Relaxed surfaces of Zr2Ti6CrMn6Fe9 (R-3m)

Miller indices refer to the conventional cell with roughly a = 9.7 Å, c = 11.9 Å. A slab's termination, or an adsorbate's site, needn't be the most stable one. Unless it was free, the lattice is the bulk crystal's, which may come from another functional.

A (11-20) slab (3 Cr, 27 Fe, 18 Mn, 18 Ti and 6 Zr atoms, net moment 76.5 μB), relaxed in r2SCAN with the first 24 atoms held:
72
Lattice="6.9536 0 0 -0.2428 9.7446 0 0 0 28.6449" pbc="T T F"
Fe 1.716 1.212 12.46
Mn 5.154 3.739 12.505
Mn 1.557 6.006 12.505
Fe 4.994 8.532 12.46
Fe 3.477 0 13.694
Ti 6.059 1.244 13.687
Fe 3.416 2.436 13.705
Ti 0.773 3.628 13.724
Fe 3.355 4.872 13.717
Ti 5.937 6.116 13.724
Fe 3.295 7.308 13.705
Ti 0.652 8.501 13.687
Mn 1.678 1.134 14.905
Mn 5.033 8.611 14.905
Fe 5.116 3.66 14.951
Fe 1.595 6.085 14.951
Cr 0 0 16.185
Ti 4.284 1.21 16.185
Mn 6.806 2.391 16.185
Zr 2.486 3.61 16.185
Fe -0.121 4.872 16.185
Zr 4.225 6.135 16.185
Mn -0.095 7.354 16.185
Ti 2.426 8.534 16.185
Mn 1.464 1.177 7.4
Mn 5.246 8.568 7.4
Fe 5.43 3.684 7.6
Fe 1.281 6.061 7.6
Fe 3.477 0 8.748
Fe 3.421 2.446 8.697
Fe 3.355 4.872 8.659
Fe 3.29 7.299 8.697
Ti 0.847 3.636 8.831
Ti 5.864 6.109 8.831
Ti 6.039 1.254 8.854
Ti 0.671 8.49 8.854
Fe 1.731 1.218 9.935
Mn 5.115 3.731 9.944
Mn 1.596 6.014 9.944
Fe 4.98 8.526 9.935
Fe 0 0 11.224
Zr 4.34 1.266 11.245
Mn 0.024 2.477 11.234
Cr -0.121 4.872 11.243
Mn 6.686 7.268 11.234
Zr 2.371 8.478 11.245
Ti 2.546 3.664 11.27
Ti 4.165 6.081 11.27
Fe 5.131 3.664 17.432
Fe 1.58 6.08 17.432
Mn 1.688 1.139 17.471
Mn 5.023 8.605 17.471
Fe 3.461 2.421 18.65
Ti 0.757 3.636 18.594
Fe 3.355 4.872 18.629
Ti 5.954 6.108 18.594
Fe 3.25 7.324 18.65
Fe 3.477 0 18.699
Ti 6.063 1.255 18.672
Ti 0.648 8.49 18.672
Fe 1.82 1.212 19.959
Mn 5.176 3.712 19.953
Mn 1.535 6.032 19.953
Fe 4.89 8.533 19.959
Ti 2.577 3.642 20.822
Ti 4.134 6.103 20.822
Fe 0 0 20.857
Zr 4.386 1.242 21.145
Zr 2.325 8.503 21.145
Mn 0.124 2.426 21.227
Mn 6.587 7.319 21.227
Cr -0.121 4.872 21.344

A (11-20) slab (3 Cr, 27 Fe, 18 Mn, 18 Ti and 6 Zr atoms, net moment 78 μB), relaxed in r2SCAN with the first 24 atoms held:
72
Lattice="6.9536 0 0 -0.2428 9.7446 0 0 0 28.6975" pbc="T T F"
Fe 3.477 0 12.49
Ti 6.059 1.244 12.497
Fe 3.416 2.436 12.478
Ti 0.773 3.628 12.46
Fe 3.355 4.872 12.466
Ti 5.937 6.116 12.46
Fe 3.295 7.308 12.478
Ti 0.652 8.501 12.497
Fe 1.716 1.212 13.724
Mn 5.154 3.739 13.678
Mn 1.557 6.006 13.678
Fe 4.994 8.532 13.724
Fe 0 0 14.958
Zr 4.346 1.263 14.958
Mn 0.026 2.481 14.958
Ti 2.548 3.662 14.958
Cr -0.121 4.872 14.958
Ti 4.163 6.083 14.958
Mn 6.684 7.263 14.958
Zr 2.364 8.482 14.958
Fe 1.716 1.212 16.192
Mn 5.154 3.739 16.238
Mn 1.557 6.006 16.238
Fe 4.994 8.532 16.192
Fe 3.476 2.402 7.539
Fe 3.235 7.343 7.539
Fe 3.477 0 7.591
Ti 5.959 1.252 7.638
Fe 3.355 4.872 7.569
Ti 0.752 8.493 7.638
Ti 0.681 3.641 7.686
Ti 6.029 6.103 7.686
Mn 1.625 1.184 8.65
Fe 5.137 3.673 8.681
Fe 1.574 6.071 8.681
Mn 5.086 8.56 8.65
Cr 0 0 10.016
Ti 4.273 1.197 10.037
Mn 6.786 2.395 10.017
Zr 2.5 3.598 9.994
Fe -0.121 4.872 10.025
Zr 4.21 6.146 9.994
Mn -0.075 7.35 10.017
Ti 2.438 8.548 10.037
Fe 5.11 3.668 11.238
Fe 1.6 6.076 11.238
Mn 1.673 1.134 11.275
Mn 5.038 8.611 11.275
Fe 3.477 0 17.388
Ti 6.077 1.246 17.374
Fe 3.401 2.455 17.42
Ti 0.778 3.627 17.448
Ti 5.932 6.118 17.448
Fe 3.31 7.29 17.42
Ti 0.633 8.498 17.374
Fe 3.355 4.872 17.464
Mn 1.688 1.126 18.687
Fe 5.121 3.662 18.699
Fe 1.59 6.083 18.699
Mn 5.022 8.619 18.687
Ti 4.268 1.24 19.683
Ti 2.443 8.505 19.683
Zr 2.439 3.612 19.922
Fe -0.121 4.872 19.907
Zr 4.271 6.133 19.922
Cr 0 0 20.045
Mn 6.795 2.36 19.981
Mn -0.085 7.384 19.981
Fe 4.914 3.646 21.064
Fe 1.796 6.099 21.064
Mn 2.125 0.936 21.356
Mn 4.585 8.808 21.356

A (10-11) slab (2 Cr, 18 Fe, 12 Mn, 12 Ti and 4 Zr atoms, net moment 52 μB), relaxed in r2SCAN with the first 18 atoms held:
48
Lattice="6.9536 0 0 0.1214 6.9525 0 0 0 28.0652" pbc="T T F"
Ti 2.669 0.848 11.839
Ti 6.18 4.299 11.839
Mn 0.148 1.676 12.681
Fe 1.838 3.445 12.722
Fe 3.598 5.175 12.722
Mn 5.397 6.834 12.681
Zr 4.468 2.53 13.551
Ti 1.016 6.042 13.614
Fe 1.838 1.685 14.451
Fe 0.121 3.414 14.451
Fe 5.359 5.144 14.451
Fe 3.659 6.891 14.451
Ti 6.18 0.787 15.289
Zr 2.729 4.299 15.352
Fe 3.598 1.654 16.181
Fe 5.359 3.384 16.181
Mn 0.095 5.153 16.221
Mn 1.921 6.948 16.221
Fe 3.55 0.112 7.586
Fe 1.621 1.824 7.569
Fe 6.901 3.405 7.586
Fe 5.223 5.363 7.569
Zr 2.59 4.441 8.292
Ti 6.03 0.94 8.404
Fe 3.464 1.819 9.198
Fe 5.196 3.521 9.198
Mn 1.709 0.117 9.266
Mn 6.928 5.246 9.266
Ti 0.909 2.667 10.13
Ti 4.393 6.09 10.13
Mn 5.262 1.722 10.885
Cr 0 0 10.982
Fe 3.524 3.49 10.96
Mn 1.81 5.234 11.034
Ti 1.002 2.532 17.05
Ti 4.526 5.995 17.05
Mn 5.4 1.581 17.903
Fe 3.662 3.349 17.89
Mn 1.927 5.115 17.982
Cr 0.237 6.835 17.953
Ti 2.822 0.767 18.708
Ti 6.259 4.144 18.708
Fe 2.044 3.286 19.627
Fe 3.754 4.966 19.627
Mn 0.317 1.573 19.774
Mn 5.497 6.663 19.774
Ti 1.344 5.708 20.34
Zr 4.548 2.448 20.458

A (01-12) slab (3 Cr, 27 Fe, 18 Mn, 18 Ti and 6 Zr atoms, net moment 78.4 μB), relaxed in r2SCAN with the first 24 atoms held:
72
Lattice="6.9536 0 0 0 9.9193 0 0 0 28.4884" pbc="T T F"
Mn 6.859 0 12.372
Fe 3.295 2.48 12.417
Fe 3.295 7.439 12.417
Mn 6.684 4.96 12.463
Zr 4.225 0 13.591
Fe 1.595 1.234 13.641
Ti 5.937 2.461 13.61
Ti 4.163 4.96 13.643
Ti 5.937 7.458 13.61
Fe 1.595 8.685 13.641
Mn 1.557 3.68 13.72
Mn 1.557 6.24 13.72
Fe 6.832 0 14.854
Fe 3.355 2.468 14.854
Cr 6.832 4.96 14.854
Fe 3.355 7.451 14.854
Mn 5.154 3.68 15.987
Mn 5.154 6.24 15.987
Zr 2.486 0 16.116
Fe 5.116 1.234 16.066
Ti 0.773 2.461 16.097
Ti 2.548 4.96 16.064
Ti 0.773 7.458 16.097
Fe 5.116 8.685 16.066
Mn 6.582 4.96 7.357
Mn 6.141 0 7.463
Fe 3.579 2.315 7.635
Fe 3.579 7.604 7.635
Fe 1.487 3.739 8.748
Zr 4.027 4.96 8.674
Fe 1.487 6.18 8.748
Mn 1.424 1.292 8.772
Mn 1.424 8.627 8.772
Ti 3.941 0 8.927
Ti 5.857 2.567 8.861
Ti 5.857 7.352 8.861
Fe 6.717 4.96 9.921
Cr 6.696 0 9.954
Fe 3.231 2.506 9.956
Fe 3.231 7.413 9.956
Mn 5.033 1.287 11.134
Mn 5.033 8.632 11.134
Ti 2.415 0 11.228
Fe 4.989 3.736 11.18
Fe 4.989 6.184 11.18
Ti 0.667 2.494 11.262
Zr 2.363 4.96 11.252
Ti 0.667 7.426 11.262
Mn 0.048 4.96 17.243
Mn 6.797 0 17.346
Fe 3.417 2.474 17.282
Fe 3.417 7.446 17.282
Ti 6.022 2.5 18.439
Zr 4.353 4.96 18.445
Ti 6.022 7.419 18.439
Ti 4.273 0 18.497
Fe 1.75 3.742 18.524
Fe 1.75 6.178 18.524
Mn 1.68 1.289 18.594
Mn 1.68 8.631 18.594
Cr 6.927 0 19.796
Fe 3.46 2.521 19.79
Fe 0.07 4.96 19.759
Fe 3.46 7.398 19.79
Ti 2.703 0 20.718
Ti 0.848 2.651 20.743
Ti 0.848 7.268 20.743
Fe 5.278 3.771 20.825
Fe 5.278 6.149 20.825
Mn 5.267 1.311 21.006
Zr 2.702 4.96 21.048
Mn 5.267 8.608 21.006

A (02-21) slab (3 Cr, 27 Fe, 18 Mn, 18 Ti and 6 Zr atoms, net moment 81.1 μB), relaxed in r2SCAN with the first 24 atoms held:
72
Lattice="9.7476 0 0 -4.7006 8.5393 0 0 0 25.6678" pbc="T T F"
Mn -1.091 2.132 11.537
Mn 2.653 8.467 11.537
Cr 0 0 11.589
Fe 4.874 0 11.589
Mn 2.394 0.072 11.64
Fe 3.705 2.138 11.598
Fe -2.35 4.27 11.589
Fe 0.087 4.276 11.579
Fe 2.524 4.27 11.589
Fe 4.96 4.263 11.598
Fe 1.342 6.401 11.579
Mn 6.139 6.407 11.64
Ti 1.277 2.148 13.121
Zr 6.201 2.096 13.084
Ti -1.093 6.407 13.091
Ti 3.781 6.385 13.121
Mn 8.656 0.645 13.621
Fe 3.705 0.705 13.607
Mn 1.265 5.014 13.593
Fe 6.216 4.954 13.607
Ti -1.103 3.511 14.094
Zr 3.72 3.563 14.13
Ti -3.435 7.791 14.124
Ti 1.439 7.813 14.094
Mn 2.436 2.757 7.43
Mn 3.806 5.076 7.43
Mn 5.975 0.749 7.549
Cr 4.867 2.884 7.468
Mn 7.272 2.944 7.549
Fe 1.123 0.731 7.626
Fe -2.341 7.145 7.601
Fe 4.948 7.203 7.626
Fe -0.013 2.808 7.699
Fe -1.156 5.033 7.655
Fe 0.08 7.125 7.655
Fe 2.581 7.197 7.699
Ti 8.48 0.749 8.991
Zr 1.342 4.968 8.971
Ti 3.579 0.702 9.06
Ti 6.158 5.065 9.06
Mn 3.783 3.526 9.555
Fe -1.184 3.593 9.58
Fe 1.328 7.844 9.58
Mn -3.598 7.888 9.571
Ti 6.146 2.129 10.104
Ti 1.274 2.152 10.073
Zr -1.151 6.441 10.12
Ti 3.776 6.385 10.073
Fe 2.516 1.391 15.623
Fe 4.967 1.41 15.643
Fe 6.207 3.508 15.643
Mn -2.219 5.591 15.605
Cr 0.158 5.668 15.634
Fe 5.042 5.664 15.623
Mn -0.921 7.787 15.605
Fe 0.083 1.366 15.663
Fe 7.406 1.384 15.67
Mn 1.274 3.527 15.669
Mn 2.571 5.722 15.669
Fe 3.89 7.808 15.663
Ti -1.087 3.454 17.04
Ti 3.737 3.553 17.039
Ti 1.497 7.826 17.04
Zr -3.387 7.763 17.113
Fe 1.32 2.063 17.69
Fe 3.876 6.388 17.69
Mn 6.172 2.114 17.817
Ti 3.782 0.719 17.884
Ti 6.24 4.88 17.884
Mn -0.923 6.307 17.868
Ti 1.454 4.902 17.976
Zr 8.596 0.681 18.162

A (0001) slab (3 Cr, 27 Fe, 18 Mn, 18 Ti and 6 Zr atoms, net moment 77.8 μB), relaxed in r2SCAN with the first 24 atoms held:
72
Lattice="9.9193 0 0 -4.9596 8.5904 0 0 0 25.4634" pbc="T T F"
Ti 0 2.842 11.444
Ti -2.498 7.169 11.444
Ti 2.498 7.169 11.444
Zr 4.96 2.863 11.522
Fe 2.48 1.432 11.961
Fe 7.439 1.432 11.961
Cr 0 5.727 11.961
Fe 4.96 5.727 11.961
Zr 0 0 12.4
Ti 4.96 0.021 12.478
Ti 2.498 4.285 12.478
Ti 7.421 4.285 12.478
Mn 0 4.249 13.846
Mn -1.28 6.466 13.846
Mn 1.28 6.466 13.846
Fe 2.468 0 13.933
Fe 7.451 0 13.933
Fe -1.234 2.137 13.933
Fe 1.234 2.137 13.933
Fe -3.726 6.453 13.933
Fe 3.726 6.453 13.933
Mn 3.68 2.124 14.019
Mn 6.24 2.124 14.019
Mn 4.96 4.341 14.019
Zr 0 5.727 7.574
Ti 2.521 1.455 7.765
Ti 7.399 1.455 7.765
Ti 4.96 5.68 7.765
Cr 0 0 7.858
Fe 4.96 0.015 7.963
Fe 2.492 4.288 7.963
Fe 7.427 4.288 7.963
Zr 4.96 2.863 8.471
Ti 0 2.963 8.637
Ti -2.393 7.109 8.637
Ti 2.393 7.109 8.637
Mn 1.275 0.736 9.888
Mn 8.644 0.736 9.888
Mn 4.96 7.118 9.888
Fe 3.733 0.73 9.989
Fe 6.186 0.73 9.989
Fe 2.499 2.868 9.989
Fe 7.42 2.868 9.989
Mn -1.27 4.994 10.039
Mn 1.27 4.994 10.039
Fe 3.726 4.992 9.989
Fe 6.194 4.992 9.989
Mn 0 7.193 10.039
Ti -2.463 4.305 15.365
Ti 2.463 4.305 15.365
Ti 0 8.571 15.365
Zr 0 0 15.482
Fe 0 2.85 15.883
Cr 4.96 2.863 15.937
Fe -2.492 7.165 15.883
Fe 2.492 7.165 15.883
Zr 0 5.727 16.367
Ti 2.457 1.419 16.502
Ti 7.462 1.419 16.502
Ti 4.96 5.753 16.502
Fe -1.22 3.642 17.729
Fe 1.22 3.642 17.729
Fe -2.416 5.713 17.729
Fe 2.416 5.713 17.729
Fe -1.195 7.826 17.729
Fe 1.195 7.826 17.729
Mn 4.96 1.343 17.884
Mn 3.643 3.624 17.884
Mn 6.276 3.624 17.884
Mn 0 1.505 18.011
Mn -3.656 7.838 18.011
Mn 3.656 7.838 18.011

A (12-32) slab (4 Cr, 36 Fe, 24 Mn, 24 Ti and 8 Zr atoms, net moment 107.6 μB), relaxed in r2SCAN with the first 36 atoms held:
96
Lattice="9.7476 0 0 -0.1732 12.1126 0 0 0 25.7954" pbc="T T F"
Fe 3.705 0.009 11.127
Mn 8.656 0.069 11.134
Ti 6.14 1.52 11.145
Ti 1.266 1.55 11.124
Fe 1.169 6.074 11.14
Mn 5.965 6.089 11.081
Ti 1.103 10.599 11.105
Zr 6.028 10.635 11.156
Fe -0.087 8.078 11.849
Fe 2.35 8.087 11.842
Fe 4.787 8.097 11.835
Fe 7.224 8.087 11.842
Ti 8.482 2.541 12.538
Mn 5.965 3.992 12.55
Zr 8.42 5.539 12.527
Fe 3.531 10.1 12.543
Ti 3.608 2.511 12.56
Fe 1.169 4.053 12.557
Ti 3.597 5.576 12.579
Mn 8.483 10.086 12.603
Mn 2.221 12.062 13.193
Cr 0 0 13.265
Fe 4.874 0 13.265
Mn 7.354 0.051 13.337
Mn 1.091 2.027 13.927
Fe 6.043 2.013 13.987
Ti 5.977 6.537 13.951
Zr 1.154 6.573 14.003
Mn 3.609 8.12 13.98
Fe 8.405 8.06 13.973
Ti 1.093 9.571 13.992
Ti 5.966 9.601 13.97
Fe 2.35 4.025 14.688
Fe 4.787 4.016 14.695
Fe 7.224 4.025 14.688
Fe 9.661 4.035 14.681
Cr 0.04 7.738 7.44
Mn 2.509 7.727 7.423
Mn 7.388 7.995 7.595
Fe 4.951 7.709 7.771
Mn 1.074 10.14 8.019
Mn 3.786 4.385 8.06
Fe 8.65 4.135 8.192
Zr 1.24 2.457 8.27
Fe 6.026 10.052 8.294
Ti 6.355 2.481 8.377
Ti 6.278 5.592 8.449
Ti 1.176 5.471 8.623
Fe 0.077 0.028 9.04
Fe 4.997 0.034 8.969
Fe 7.343 0.014 8.996
Fe 2.41 0.024 9.139
Mn 1.076 8.064 9.632
Zr 3.545 9.608 9.559
Mn 3.794 2.047 9.703
Fe 8.585 2.027 9.652
Fe 6.072 8.115 9.721
Ti 8.464 9.659 9.677
Ti 3.594 6.589 9.78
Ti 8.462 6.581 9.826
Mn 7.291 4.007 10.347
Fe -0.008 4.014 10.43
Mn 2.468 4.075 10.427
Cr 4.873 4.055 10.378
Ti 3.438 10.594 15.345
Fe 6.033 0.004 15.408
Zr 3.551 1.485 15.361
Ti 8.456 1.535 15.426
Mn 3.61 6.02 15.439
Fe 8.415 6.037 15.378
Ti 8.31 10.556 15.408
Mn 0.931 12.026 15.386
Mn 7.119 8.032 16.09
Cr 4.713 8.069 16.107
Fe 9.582 8.069 16.106
Mn 2.298 8.086 16.165
Ti 1.128 5.493 16.73
Ti 5.975 5.537 16.714
Ti 1.106 2.435 16.76
Mn 5.788 10.079 16.799
Zr 5.992 2.512 16.933
Fe 3.501 4 16.868
Mn 8.471 4.057 16.918
Fe 0.998 10.061 16.859
Fe 7.317 0.005 17.426
Fe 9.47 12.036 17.463
Fe 2.197 12.077 17.512
Fe 4.558 12.11 17.534
Ti 3.376 6.528 18.034
Ti 8.424 6.588 17.967
Ti 3.259 9.569 18.11
Fe 3.433 2.01 18.16
Zr 8.299 9.612 18.245
Fe 0.938 7.978 18.271
Mn 8.587 1.975 18.444
Mn 5.799 7.847 18.386

A (10-10) slab (4 Cr, 36 Fe, 24 Mn, 24 Ti and 8 Zr atoms, net moment 107.1 μB), relaxed in r2SCAN with the first 36 atoms held:
96
Lattice="9.9193 0 0 0 11.8318 0 0 0 25.7492" pbc="T T F"
Mn 3.68 5.829 11.124
Mn 6.24 5.829 11.124
Fe 1.234 5.916 11.111
Fe 8.685 5.916 11.111
Ti 2.498 0.517 11.806
Ti 7.421 0.517 11.806
Mn 0 1.885 11.77
Ti 2.461 3.427 11.827
Ti 7.458 3.427 11.827
Fe 2.48 7.888 11.817
Fe 7.439 7.888 11.817
Mn 4.96 2.059 11.863
Mn 1.28 9.946 12.509
Fe 3.726 9.86 12.522
Fe 6.194 9.86 12.522
Mn 8.639 9.946 12.509
Cr 0 0 13.248
Fe 4.96 0 13.248
Zr 0 4.383 13.248
Fe 2.468 5.916 13.248
Fe 7.451 5.916 13.248
Zr 0 7.449 13.248
Ti 4.96 7.371 13.227
Ti 4.96 4.461 13.27
Mn 1.28 1.885 13.987
Mn 8.639 1.885 13.987
Fe 3.726 1.972 13.974
Fe 6.194 1.972 13.974
Mn 4.96 9.773 14.634
Fe 2.48 3.944 14.68
Fe 7.439 3.944 14.68
Ti 2.461 8.405 14.669
Ti 7.458 8.405 14.669
Mn 0 9.946 14.726
Ti 2.498 11.315 14.691
Ti 7.421 11.315 14.691
Cr 0 7.757 7.29
Zr 0 0.496 7.48
Fe 2.428 2.071 7.517
Fe 7.492 2.071 7.517
Zr 0 3.536 7.568
Fe 4.96 7.938 7.571
Ti 4.96 0.608 7.704
Ti 4.96 3.412 7.718
Mn 1.257 9.759 8.229
Mn 8.663 9.759 8.229
Fe 3.77 9.863 8.274
Fe 6.149 9.863 8.274
Mn 4.96 5.855 8.831
Fe 2.459 0.01 8.914
Fe 7.46 0.01 8.914
Mn 0 5.979 8.908
Ti 2.52 7.377 9.024
Ti 7.4 7.377 9.024
Ti 2.431 4.421 9.065
Ti 7.488 4.421 9.065
Fe 1.217 1.959 9.641
Fe 8.703 1.959 9.641
Mn 3.675 2.033 9.669
Mn 6.244 2.033 9.669
Ti 0 11.325 10.328
Fe 0 3.939 10.367
Cr 4.96 3.946 10.41
Zr 4.96 8.322 10.414
Ti 0 8.399 10.418
Fe 2.494 9.866 10.364
Fe 7.426 9.866 10.364
Zr 4.96 11.401 10.408
Fe 1.207 5.911 15.416
Fe 8.713 5.911 15.416
Mn 3.674 6.031 15.419
Mn 6.246 6.031 15.419
Ti 0 3.406 16.023
Fe 2.484 1.974 16.107
Fe 7.435 1.974 16.107
Zr 4.96 3.527 16.051
Zr 4.96 0.44 16.209
Ti 0 0.506 16.236
Fe 0 7.882 16.163
Cr 4.96 7.885 16.204
Fe 1.222 9.89 16.807
Fe 8.697 9.89 16.807
Mn 3.605 9.799 16.884
Mn 6.314 9.799 16.884
Ti 2.453 4.48 17.273
Ti 7.467 4.48 17.273
Ti 2.252 7.383 17.385
Ti 7.667 7.383 17.385
Fe 2.381 0.08 17.535
Fe 7.538 0.08 17.535
Mn 0 5.594 17.76
Mn 4.96 5.877 17.834
Fe 3.708 2.189 18.104
Fe 6.211 2.189 18.104
Mn 1.268 2.288 18.273
Mn 8.651 2.288 18.273

A (10-14) slab (4 Cr, 36 Fe, 24 Mn, 24 Ti and 8 Zr atoms, net moment 105 μB), relaxed in r2SCAN with the first 36 atoms held:
96
Lattice="9.9193 0 0 0 12.1138 0 0 0 25.5104" pbc="T T F"
Fe 1.234 4.036 11.012
Fe 8.685 4.036 11.012
Mn 3.68 4.076 11.09
Mn 6.24 4.076 11.09
Mn 0 2.011 11.617
Ti 4.96 6.551 11.685
Fe 2.48 8.053 11.714
Fe 7.439 8.053 11.714
Zr 4.96 9.549 11.663
Ti 0 9.554 11.744
Mn 4.96 1.98 11.811
Zr 0 6.556 11.765
Mn 1.28 12.029 12.339
Mn 8.639 12.029 12.339
Fe 3.726 12.069 12.417
Fe 6.194 12.069 12.417
Ti 2.461 2.459 13.094
Ti 7.458 2.459 13.094
Fe 0 3.991 13.113
Cr 4.96 3.991 13.113
Ti 2.461 5.524 13.132
Ti 7.458 5.524 13.132
Fe 2.492 10.048 13.113
Fe 7.428 10.048 13.113
Fe 3.726 8.027 13.809
Fe 6.194 8.027 13.809
Mn 1.28 8.068 13.886
Mn 8.639 8.068 13.886
Mn 4.96 6.003 14.414
Zr 0 1.427 14.46
Ti 4.96 1.432 14.541
Ti 0 10.542 14.482
Fe 2.48 12.044 14.511
Fe 7.439 12.044 14.511
Mn 0 5.972 14.608
Zr 4.96 10.547 14.562
Cr 4.96 8.102 7.355
Fe 0 8.009 7.473
Fe 2.448 2.194 7.621
Fe 7.471 2.194 7.621
Ti 2.301 9.581 7.732
Ti 7.619 9.581 7.732
Ti 2.431 6.579 7.762
Ti 7.489 6.579 7.762
Mn 1.32 0.074 8.209
Mn 8.599 0.074 8.209
Fe 3.711 0.156 8.235
Fe 6.208 0.156 8.235
Mn 4.96 10.179 8.747
Ti 0 2.506 8.929
Zr 4.96 2.614 8.886
Fe 2.464 4.108 8.886
Fe 7.455 4.108 8.886
Zr 0 5.476 8.891
Mn 0 10.092 9.047
Ti 4.96 5.576 9.071
Mn 3.676 8.065 9.519
Mn 6.244 8.065 9.519
Fe 1.213 8.043 9.643
Fe 8.706 8.043 9.643
Cr 0 0.003 10.322
Fe 4.96 0.023 10.292
Ti 2.52 1.547 10.34
Ti 7.399 1.547 10.34
Fe 2.463 6.06 10.338
Fe 7.457 6.06 10.338
Ti 2.498 10.582 10.314
Ti 7.421 10.582 10.314
Fe 1.226 3.914 15.21
Mn 3.672 3.91 15.17
Mn 6.247 3.91 15.17
Fe 8.694 3.914 15.21
Ti 2.544 6.401 15.807
Ti 7.375 6.401 15.807
Fe 2.411 1.936 15.941
Fe 7.508 1.936 15.941
Fe 4.96 7.992 15.89
Cr 0 7.923 15.969
Ti 2.501 9.494 16.021
Ti 7.418 9.494 16.021
Fe 1.167 11.964 16.507
Fe 8.752 11.964 16.507
Mn 3.676 12.105 16.74
Mn 6.243 12.105 16.74
Ti 4.96 2.44 17.111
Ti 0 5.214 17.083
Zr 4.96 5.404 17.246
Zr 0 2.298 17.411
Fe 2.414 3.972 17.36
Fe 7.505 3.972 17.36
Mn 0 9.892 17.428
Mn 4.96 9.977 17.493
Fe 3.742 7.799 17.831
Fe 6.178 7.799 17.831
Mn 1.329 7.357 18.006
Mn 8.59 7.357 18.006

A (21-31) slab (4 Cr, 36 Fe, 24 Mn, 24 Ti and 8 Zr atoms, net moment 104.5 μB), relaxed in r2SCAN with the first 34 atoms held:
96
Lattice="6.9536 0 0 -0.3642 15.4354 0 0 0 27.5477" pbc="T T F"
Mn 6.806 2.264 11.788
Fe 1.595 6.158 11.806
Fe 3.234 10.028 11.792
Mn 4.911 13.951 11.868
Zr 2.486 3.418 12.18
Ti 5.816 11.208 12.185
Mn 1.678 0.662 12.596
Fe 6.832 4.614 12.586
Mn 5.033 8.566 12.575
Fe 3.173 12.332 12.586
Zr 4.225 5.81 12.991
Ti 0.531 13.455 12.986
Mn 1.435 10.713 13.303
Fe 5.116 3.069 13.365
Mn -0.095 6.964 13.383
Fe 3.113 14.635 13.379
Ti 6.059 0.375 13.786
Ti 2.426 8.082 13.762
Fe 1.595 5.365 14.144
Fe 3.416 1.51 14.151
Cr 6.711 9.228 14.151
Fe 4.873 13.09 14.159
Ti 0.773 2.645 14.517
Ti 4.042 10.374 14.54
Fe 3.355 3.821 14.923
Mn 6.563 11.492 14.919
Fe 1.352 15.386 14.938
Mn 5.033 7.743 14.999
Ti 5.937 5.001 15.316
Zr 2.243 12.646 15.311
Mn 5.154 2.358 15.706
Fe 3.295 6.124 15.717
Mn 1.435 9.89 15.727
Fe 6.589 13.842 15.717
Cr 0.057 6.083 7.634
Ti 2.741 4.866 7.817
Fe 1.398 2.534 8.026
Fe 4.855 10.051 8.02
Fe 2.982 13.986 7.952
Ti 0.625 15.092 8.419
Fe 3.378 0.839 8.63
Ti 4.204 7.298 8.555
Mn 6.677 8.408 8.648
Mn 5.314 4.678 8.662
Fe 1.45 12.401 8.679
Zr 2.336 9.643 9.034
Ti 5.979 2.001 9.189
Fe 3.416 3.095 9.425
Mn 1.591 6.847 9.38
Mn 4.835 14.847 9.399
Fe -0.249 10.79 9.519
Zr 4.125 12.065 9.794
Ti 0.781 4.219 9.948
Mn 1.653 1.498 10.176
Fe 3.407 5.396 10.244
Fe 4.984 9.28 10.231
Mn -0.196 13.197 10.277
Ti 5.984 6.562 10.715
Ti 2.308 14.293 10.699
Cr 6.936 0.005 11.044
Fe 5.134 3.861 11.02
Fe 3.273 7.727 11.035
Fe 1.488 11.576 10.995
Ti 4.262 1.143 11.449
Ti 0.662 8.845 11.391
Ti 0.647 7.238 16.096
Zr 3.98 15.052 16.113
Mn 0.043 0.756 16.493
Mn 1.566 4.525 16.474
Fe 3.232 8.426 16.504
Fe 4.871 12.286 16.515
Ti 2.562 1.891 16.854
Ti 5.8 9.61 16.911
Cr 6.838 3.013 17.262
Fe 4.947 6.905 17.292
Fe 3.22 10.709 17.339
Fe 1.364 14.568 17.314
Ti 4.128 4.193 17.626
Ti 0.558 11.828 17.607
Fe 1.49 9.099 18.028
Fe 3.11 13.051 18.027
Mn 6.628 5.3 18.053
Mn 5.207 1.473 18.198
Ti 5.753 14.219 18.299
Zr 2.268 6.483 18.466
Fe 6.614 7.744 18.753
Mn 5.033 11.606 18.937
Fe 3.021 15.325 18.877
Mn 1.538 3.702 19.004
Ti 0.908 0.954 19.088
Zr 4.06 8.87 19.258
Fe 3.33 2.168 19.511
Fe 4.807 6.081 19.516
Mn 0.039 10.086 19.739
Mn 1.154 13.579 19.695
Ti 5.769 3.385 19.831
